Relaxed surfaces of CaBaH4 (P21/m)

Miller indices refer to the conventional cell with roughly a = 6.4 Å, b = 3.9 Å, c = 7.3 Å, beta = 90.5°. A slab's termination, or an adsorbate's site, needn't be the most stable one. Unless it was free, the lattice is the bulk crystal's, which may come from another functional.

A (100) slab (4 Ba, 4 Ca and 16 H atoms), relaxed in r2SCAN:
24
Lattice="3.9299 0 0 0 7.2937 0 0 0 28.082" pbc="T T F"
H 2.947 6.088 8.18
H 2.947 2.653 8.584
Ba 0.982 4.481 8.99
Ca 2.947 0.593 9.57
H 0.982 6.894 10.056
H 0.982 2.217 10.687
H 2.947 5.133 10.904
H 2.947 0.436 11.808
Ca 0.982 6.679 12.372
Ba 2.947 2.925 12.461
H 0.982 4.528 13.018
H 0.982 1.33 13.857
H 2.947 6.276 14.225
H 2.947 3.078 15.064
Ba 0.982 4.681 15.621
Ca 2.947 0.927 15.71
H 0.982 7.17 16.274
H 0.982 2.473 17.178
H 2.947 5.389 17.395
H 2.947 0.712 18.026
Ca 0.982 7.013 18.512
Ba 2.947 3.125 19.092
H 0.982 4.954 19.498
H 0.982 1.518 19.902

A (111) slab (8 Ba, 8 Ca and 32 H atoms), relaxed in r2SCAN:
48
Lattice="7.4459 0 0 1.7682 8.0942 0 0 0 27.6463" pbc="T T F"
H 1.421 6.195 8.077
H 0.751 1.347 8.378
H 2.534 3.37 8.556
Ba 7.557 3.908 8.726
H 5.386 2.018 9.309
Ca 8.377 8.052 9.296
Ba 3.674 5.462 9.549
H 5.881 7.407 9.619
Ca 2.675 1.433 9.782
H 2.978 7.799 10.372
H 5.989 4.773 10.663
H 8.644 5.688 10.669
H 0.685 2.432 10.863
H 3.413 3.293 10.925
H 6.207 0.104 11.478
Ba 5.575 2.528 11.983
H 3.237 0.694 12.145
Ca 6.435 6.586 12.09
H 3.874 5.94 12.525
Ca 2.465 7.873 12.603
Ba 1.781 4.052 12.724
H 8.413 6.39 13.354
H 6.642 4.448 13.454
H 0.957 1.771 13.655
H 4.108 3.414 13.992
H 5.87 0.736 14.193
H 5.867 6.889 14.292
Ba 3.285 1.132 14.922
Ca 4.369 5.405 15.043
H 2.959 7.338 15.121
H 1.829 4.491 15.501
Ca 7.845 6.692 15.557
Ba 6.937 2.656 15.664
H 6.305 5.08 16.169
H 1.653 1.891 16.721
H 4.381 2.752 16.783
H 6.523 0.412 16.983
H 5.636 7.591 16.977
H 3.856 5.48 17.275
Ca 2.391 3.751 17.865
H 8.398 5.872 18.027
Ba 3.16 7.816 18.097
H 7.125 3.166 18.337
Ca 5.902 5.227 18.35
Ba 4.954 1.276 18.92
H 2.532 1.814 19.091
H 4.314 3.837 19.268
H 5.413 7.083 19.569
